Relaxed structures: Fm-3m Xe(100) on Pnma BaCeO3(010)

2 cells of Xe(100) on 1 of BaCeO3(010), with [010] along [100]; the film is strained by +1.8% and +1.4% in the plane and −2.0% along its normal. The learned potential PET-MAD placed the film on the substrate, for up to three pairs of terminations. DFT then relaxed up to 6 Å on each side of the interface, with the rest of the substrate held and the rest of the film rigid, and the same atoms of each slab alone.

The interface (Ba10Ce10O30Xe12), relaxed in r2SCAN+rVV10:
62
Lattice="6.2092 0 0 0 6.2326 0 0 0 51.2" pbc="T T F"
Ba 5.971 3.268 6.697
O 3.321 3.578 6.656
O 0.221 5.765 6.656
Ba 2.868 6.078 6.699
O 4.304 1.198 8.409
O 1.199 1.917 8.411
Ce 6.197 0.03 8.753
Ce 3.092 3.086 8.753
O 5.048 4.304 9.015
O 1.945 5.045 9.017
O 6.076 0.482 10.975
O 2.976 2.635 10.976
Ba 0.153 3.139 11.007
Ba 3.259 6.213 11.009
O 4.842 4.493 12.813
O 1.737 4.856 12.813
Ce 0 0 13.186
Ce 3.105 3.116 13.186
O 4.472 1.377 13.559
O 1.368 1.74 13.559
Ba 2.965 0.041 15.377
Ba 6.07 3.075 15.377
O 3.206 3.612 15.377
O 0.101 5.737 15.377
O 4.472 1.377 17.195
O 1.368 1.74 17.195
Ce 0 0 17.568
Ce 3.105 3.116 17.568
O 4.842 4.493 17.942
O 1.737 4.856 17.942
O 6.108 0.496 19.76
O 3.003 2.62 19.76
Ba 0.14 3.158 19.76
Ba 3.244 6.191 19.76
O 4.842 4.493 21.578
O 1.737 4.856 21.578
Ce 0.009 0.017 21.936
Ce 3.114 3.097 21.935
O 4.435 1.339 22.273
O 1.332 1.775 22.277
Ba 6.17 3.111 24.23
O 3.125 3.489 24.173
O 0.011 5.851 24.172
Ba 3.067 6.229 24.225
O 1.545 1.534 25.947
O 4.644 1.558 25.944
Ce 3.081 3.131 26.284
O 1.493 4.623 26.334
O 4.611 4.695 26.344
Ce 6.185 6.202 26.285
Xe 6.155 2.847 29.15
Xe 2.994 6.066 29.253
Xe 3.042 2.97 32.231
Xe 6.174 5.918 32.217
Xe 6.116 2.747 35.316
Xe 3.011 5.863 35.316
Xe 3.011 2.747 38.314
Xe 6.116 5.863 38.314
Xe 6.12 2.742 41.37
Xe 3.015 5.859 41.37
Xe 3.005 2.73 44.479
Xe 6.109 5.846 44.479

The strained slab of Fm-3m Xe(100) alone (Xe12), relaxed in r2SCAN+rVV10:
12
Lattice="6.2092 0 0 0 6.2326 0 0 0 28.8" pbc="T T F"
Xe 6.117 2.725 6.725
Xe 3.012 5.839 6.724
Xe 3.013 2.726 9.846
Xe 6.115 5.842 9.85
Xe 6.123 2.731 12.913
Xe 3.018 5.847 12.913
Xe 3.018 2.731 15.911
Xe 6.123 5.847 15.911
Xe 6.127 2.726 18.966
Xe 3.022 5.842 18.966
Xe 3.011 2.714 22.076
Xe 6.116 5.83 22.076

The interface (Ba10Ce10O30Xe12), relaxed in r2SCAN+rVV10:
62
Lattice="6.2092 0 0 0 6.2326 0 0 0 51.2" pbc="T T F"
Ce 3.08 3.145 6.54
O 1.5 4.64 6.53
O 4.603 4.708 6.522
Ce 6.184 6.206 6.541
O 1.541 1.547 6.897
O 4.648 1.566 6.895
Ba 3.062 0.01 8.591
Ba 6.165 3.111 8.588
O 3.13 3.499 8.687
O 0.017 5.848 8.687
O 4.423 1.337 10.568
O 1.32 1.777 10.564
Ce 0 0 10.882
Ce 3.105 3.116 10.882
O 4.842 4.493 11.255
O 1.737 4.856 11.255
O 6.108 0.496 13.073
O 3.003 2.62 13.073
Ba 0.14 3.158 13.073
Ba 3.244 6.191 13.073
O 4.842 4.493 14.891
O 1.737 4.856 14.891
Ce 0 0 15.264
Ce 3.105 3.116 15.264
O 4.472 1.377 15.638
O 1.368 1.74 15.638
Ba 2.965 0.041 17.456
Ba 6.07 3.075 17.456
O 3.206 3.612 17.456
O 0.101 5.737 17.456
O 4.472 1.377 19.274
O 1.368 1.74 19.274
Ce 0 0 19.647
Ce 3.105 3.116 19.647
O 4.842 4.493 20.02
O 1.737 4.856 20.02
O 6.088 0.468 21.848
O 2.983 2.649 21.848
Ba 0.15 3.146 21.832
Ba 3.255 6.204 21.832
O 4.992 4.34 23.787
O 1.887 5.011 23.787
Ce 6.18 0.024 24.064
Ce 3.075 3.095 24.065
O 4.296 1.221 24.378
O 1.191 1.899 24.378
Ba 5.954 3.247 26.074
Ba 2.85 6.104 26.078
O 3.29 3.57 26.166
O 0.188 5.782 26.164
Xe 1.789 2.185 29.28
Xe 4.844 5.321 29.407
Xe 4.819 2.204 32.377
Xe 1.708 5.321 32.377
Xe 1.703 2.201 35.39
Xe 4.808 5.317 35.39
Xe 4.808 2.201 38.388
Xe 1.703 5.317 38.388
Xe 1.707 2.196 41.443
Xe 4.812 5.312 41.443
Xe 4.801 2.184 44.553
Xe 1.697 5.3 44.553
